Relaxed structures: Fm-3m Cu(110) on Cmcm CaSO4(001)

10 cells of Cu(110) on 4 of CaSO4(001), with [001] along [100]; the film is strained by −2.1% and −2.7% in the plane and +2.6% along its normal. The learned potential PET-MAD placed the film on the substrate, for up to three pairs of terminations. DFT then relaxed up to 6 Å on each side of the interface, with the rest of the substrate held and the rest of the film rigid, and the same atoms of each slab alone.

The interface (Ca24Cu100O96S24), relaxed in r2SCAN+rVV10:
244
Lattice="5.1884 4.6169 0 -8.2168 9.2339 0 0 0 48" pbc="T T F"
O -0.25 5.49 7.424
O 4.398 5.49 7.424
O -4.359 10.107 7.424
O 0.29 10.107 7.424
O -1.118 3.028 8.536
O -2.348 6.07 8.542
O 2.3 6.07 8.542
O -5.226 7.645 8.536
O -0.578 7.645 8.536
O -6.456 10.687 8.542
O -1.808 10.687 8.542
O -4.686 12.262 8.536
Ca 1.138 3.932 8.645
S -0.865 6.185 8.554
S 3.784 6.185 8.554
Ca -2.97 8.549 8.645
Ca 1.678 8.549 8.645
S -4.973 10.802 8.554
S -0.325 10.802 8.554
Ca -2.43 13.166 8.645
O -0.317 5.576 9.8
O 4.332 5.576 9.8
O -4.425 10.193 9.8
O 0.223 10.192 9.8
O 1.39 3.661 10.912
O -2.719 8.278 10.912
O 1.93 8.278 10.912
O -2.179 12.895 10.912
Ca -0.611 0.687 12.089
O 1.666 1.557 12.104
S 1.976 3.002 12.101
O -1.202 3.141 12.105
O 3.447 3.141 12.105
Ca -4.719 5.303 12.089
Ca -0.07 5.303 12.089
O -2.442 6.174 12.104
O 2.206 6.174 12.104
S -2.133 7.619 12.101
S 2.516 7.619 12.101
O -5.31 7.758 12.105
O -0.662 7.758 12.105
Ca -4.179 9.921 12.089
O -1.902 10.791 12.104
S -1.593 12.236 12.101
O -3.267 3.671 13.277
O 1.382 3.671 13.277
O -7.375 8.288 13.277
O -2.727 8.288 13.277
O -0.842 0.946 14.404
O -4.95 5.563 14.404
O -0.302 5.563 14.404
O -4.41 10.18 14.404
S -1.429 1.606 15.583
O -1.122 3.049 15.583
Ca -3.495 3.927 15.583
Ca 1.154 3.927 15.583
O -2.358 6.086 15.583
O 2.291 6.086 15.583
S -5.538 6.223 15.583
S -0.889 6.223 15.583
O -5.23 7.666 15.583
O -0.582 7.666 15.583
Ca -7.603 8.544 15.583
Ca -2.955 8.544 15.583
O -6.466 10.703 15.583
O -1.818 10.702 15.583
S -4.998 10.84 15.583
O -4.69 12.283 15.583
O -0.842 0.946 16.763
O -4.95 5.563 16.763
O -0.302 5.563 16.763
O -4.41 10.18 16.763
O -3.267 3.671 17.89
O 1.382 3.671 17.89
O -7.375 8.288 17.89
O -2.727 8.288 17.89
Ca -0.614 0.69 19.069
O 1.662 1.568 19.069
S -2.679 3.011 19.069
S 1.969 3.011 19.069
O -1.211 3.148 19.069
O 3.438 3.148 19.069
Ca -4.722 5.307 19.069
Ca -0.074 5.307 19.069
O -2.446 6.185 19.069
O 2.202 6.185 19.069
S -6.788 7.628 19.069
S -2.139 7.628 19.069
O -5.319 7.765 19.069
O -0.671 7.765 19.069
Ca -4.182 9.924 19.069
O -1.906 10.802 19.069
O -3.267 3.671 20.249
O 1.382 3.671 20.249
O -7.375 8.288 20.249
O -2.727 8.288 20.249
O -0.842 0.946 21.375
O -4.95 5.563 21.375
O -0.302 5.563 21.375
O -4.41 10.18 21.375
Ca -3.504 3.938 22.547
Ca 1.145 3.937 22.537
Ca -7.609 8.552 22.534
Ca -2.962 8.554 22.541
S -1.432 1.61 22.559
O -1.125 3.056 22.558
O -2.365 6.09 22.553
O 2.284 6.09 22.558
S -5.541 6.227 22.56
S -0.893 6.228 22.559
O -5.232 7.673 22.552
O -0.585 7.674 22.552
O -6.474 10.707 22.553
O -1.824 10.706 22.553
S -5.002 10.845 22.558
O -4.693 12.291 22.552
O -0.841 0.945 23.742
O -0.307 5.57 23.748
O -4.413 10.184 23.744
O -4.956 5.57 23.75
O -3.279 3.688 24.845
O 1.389 3.667 24.809
O -7.351 8.264 24.797
O -2.715 8.278 24.817
Ca -0.609 0.688 26.045
O 1.673 1.559 26.007
S -2.668 3.002 26.003
S 1.975 3.009 25.994
O -1.192 3.135 25.981
O 3.45 3.139 26.006
O 2.217 6.169 25.983
S -6.789 7.634 26.007
S -2.149 7.643 26.025
O -5.314 7.764 26.047
O -1.902 10.801 26.047
Ca -4.713 5.3 26.085
Ca -0.069 5.306 26.066
O -2.448 6.191 26.052
O -0.672 7.771 26.052
Ca -4.18 9.925 26.055
O -7.421 8.344 27.142
O -3.235 3.642 27.215
O 1.37 3.69 27.165
O -2.767 8.338 27.174
Cu -2.549 2.886 29.195
Cu 1.692 3.344 29.195
Cu -7.468 8.414 29.201
Cu -3.23 8.876 29.214
Cu -0.912 1.046 29.313
Cu -4.21 4.753 29.311
Cu 0.032 5.21 29.338
Cu -5.807 6.547 29.287
Cu -1.567 7.006 29.286
Cu -4.868 10.716 29.287
Cu 1.221 1.266 30.453
Cu -0.435 3.11 30.465
Cu 3.811 3.571 30.453
Cu -2.076 4.951 30.488
Cu 2.171 5.429 30.465
Cu -3.703 6.808 30.481
Cu 0.534 7.273 30.489
Cu -5.347 8.649 30.454
Cu -1.122 9.105 30.481
Cu -2.759 10.952 30.455
Cu 1.693 3.343 31.725
Cu -7.472 8.418 31.724
Cu -0.895 1.028 31.801
Cu -2.544 2.88 31.754
Cu -4.184 4.724 31.805
Cu 0.057 5.181 31.813
Cu -5.836 6.58 31.79
Cu -1.595 7.038 31.793
Cu -3.235 8.88 31.755
Cu -4.882 10.732 31.789
Cu 1.221 1.263 33.054
Cu -0.423 3.104 33.062
Cu 3.814 3.57 33.054
Cu -2.064 4.957 33.072
Cu 2.177 5.417 33.062
Cu -3.716 6.806 33.069
Cu 0.527 7.262 33.073
Cu -5.355 8.656 33.056
Cu -1.118 9.118 33.068
Cu -2.765 10.961 33.056
Cu -0.897 1.03 34.372
Cu -2.542 2.879 34.364
Cu 1.696 3.34 34.356
Cu -4.186 4.726 34.376
Cu 0.054 5.185 34.377
Cu -5.833 6.576 34.37
Cu -1.594 7.037 34.372
Cu -7.473 8.42 34.355
Cu -3.237 8.883 34.363
Cu -4.88 10.729 34.369
Cu 1.219 1.264 35.662
Cu -0.424 3.11 35.662
Cu 3.813 3.572 35.662
Cu -2.067 4.957 35.662
Cu 2.17 5.419 35.662
Cu -3.711 6.804 35.662
Cu 0.527 7.266 35.662
Cu -5.354 8.651 35.662
Cu -1.117 9.112 35.662
Cu -2.76 10.959 35.662
Cu -0.9 1.033 36.93
Cu -2.543 2.88 36.93
Cu 1.694 3.341 36.93
Cu -4.187 4.727 36.93
Cu 0.051 5.188 36.93
Cu -5.83 6.573 36.93
Cu -1.593 7.035 36.93
Cu -7.474 8.42 36.93
Cu -3.236 8.882 36.93
Cu -4.879 10.729 36.93
Cu 1.219 1.263 38.199
Cu -0.425 3.11 38.199
Cu 3.813 3.572 38.199
Cu -2.068 4.957 38.199
Cu 2.17 5.418 38.199
Cu -3.711 6.803 38.199
Cu 0.526 7.265 38.199
Cu -5.355 8.65 38.199
Cu -1.117 9.112 38.199
Cu -2.761 10.959 38.199
Cu -0.901 1.03 39.508
Cu -2.545 2.877 39.508
Cu 1.693 3.339 39.508
Cu -4.188 4.724 39.508
Cu 0.05 5.185 39.508
Cu -5.831 6.571 39.508
Cu -1.594 7.032 39.508
Cu -7.475 8.417 39.508
Cu -3.237 8.879 39.508
Cu -4.88 10.726 39.508
Cu 1.216 1.261 40.696
Cu -0.427 3.108 40.696
Cu 3.811 3.57 40.696
Cu -2.071 4.955 40.696
Cu 2.167 5.416 40.696
Cu -3.714 6.801 40.696
Cu 0.524 7.263 40.696
Cu -5.357 8.648 40.696
Cu -1.12 9.11 40.696
Cu -2.763 10.957 40.696

The strained slab of Fm-3m Cu(110) alone (Cu100), relaxed in r2SCAN+rVV10:
100
Lattice="5.1884 4.6169 0 -8.2168 9.2339 0 0 0 25.6" pbc="T T F"
Cu -0.898 1.033 7.043
Cu -2.541 2.88 7.043
Cu 1.696 3.341 7.043
Cu -4.185 4.727 7.043
Cu 0.053 5.188 7.043
Cu -5.829 6.573 7.043
Cu -1.59 7.035 7.043
Cu -7.472 8.42 7.043
Cu -3.233 8.882 7.043
Cu -4.877 10.729 7.043
Cu 1.221 1.264 8.235
Cu -0.423 3.111 8.235
Cu 3.815 3.572 8.235
Cu -2.066 4.957 8.235
Cu 2.172 5.419 8.234
Cu -3.709 6.804 8.234
Cu 0.528 7.266 8.235
Cu -5.353 8.651 8.234
Cu -1.115 9.113 8.235
Cu -2.759 10.96 8.235
Cu -0.898 1.033 9.556
Cu -2.541 2.88 9.557
Cu 1.696 3.341 9.556
Cu -4.185 4.727 9.557
Cu 0.053 5.188 9.556
Cu -5.828 6.573 9.556
Cu -1.59 7.035 9.556
Cu -7.471 8.42 9.556
Cu -3.234 8.882 9.556
Cu -4.877 10.728 9.556
Cu 1.221 1.264 10.837
Cu -0.422 3.111 10.837
Cu 3.815 3.572 10.837
Cu -2.066 4.957 10.837
Cu 2.172 5.419 10.837
Cu -3.709 6.804 10.837
Cu 0.529 7.266 10.837
Cu -5.352 8.651 10.837
Cu -1.115 9.113 10.837
Cu -2.758 10.959 10.837
Cu -0.897 1.033 12.146
Cu -2.541 2.88 12.146
Cu 1.697 3.341 12.146
Cu -4.184 4.726 12.146
Cu 0.054 5.188 12.146
Cu -5.827 6.573 12.146
Cu -1.59 7.035 12.147
Cu -7.471 8.42 12.146
Cu -3.233 8.882 12.146
Cu -4.877 10.729 12.146
Cu 1.222 1.264 13.438
Cu -0.422 3.111 13.438
Cu 3.816 3.572 13.438
Cu -2.065 4.957 13.438
Cu 2.173 5.419 13.438
Cu -3.708 6.804 13.438
Cu 0.529 7.266 13.438
Cu -5.352 8.651 13.438
Cu -1.114 9.113 13.438
Cu -2.758 10.959 13.438
Cu -0.898 1.033 14.706
Cu -2.541 2.88 14.706
Cu 1.697 3.342 14.706
Cu -4.184 4.727 14.706
Cu 0.053 5.188 14.706
Cu -5.828 6.574 14.706
Cu -1.59 7.035 14.706
Cu -7.471 8.42 14.706
Cu -3.233 8.882 14.706
Cu -4.877 10.729 14.706
Cu 1.221 1.263 15.974
Cu -0.422 3.11 15.974
Cu 3.816 3.572 15.974
Cu -2.066 4.957 15.974
Cu 2.172 5.419 15.974
Cu -3.709 6.804 15.974
Cu 0.529 7.265 15.974
Cu -5.352 8.65 15.974
Cu -1.115 9.112 15.974
Cu -2.758 10.959 15.974
Cu -0.899 1.03 17.284
Cu -2.542 2.877 17.284
Cu 1.695 3.339 17.284
Cu -4.186 4.724 17.284
Cu 0.052 5.186 17.284
Cu -5.829 6.571 17.284
Cu -1.591 7.032 17.284
Cu -7.472 8.418 17.284
Cu -3.235 8.879 17.284
Cu -4.878 10.726 17.284
Cu 1.219 1.261 18.472
Cu -0.425 3.108 18.472
Cu 3.813 3.57 18.472
Cu -2.068 4.955 18.472
Cu 2.17 5.416 18.472
Cu -3.711 6.802 18.472
Cu 0.526 7.263 18.472
Cu -5.355 8.648 18.472
Cu -1.117 9.11 18.472
Cu -2.761 10.957 18.472
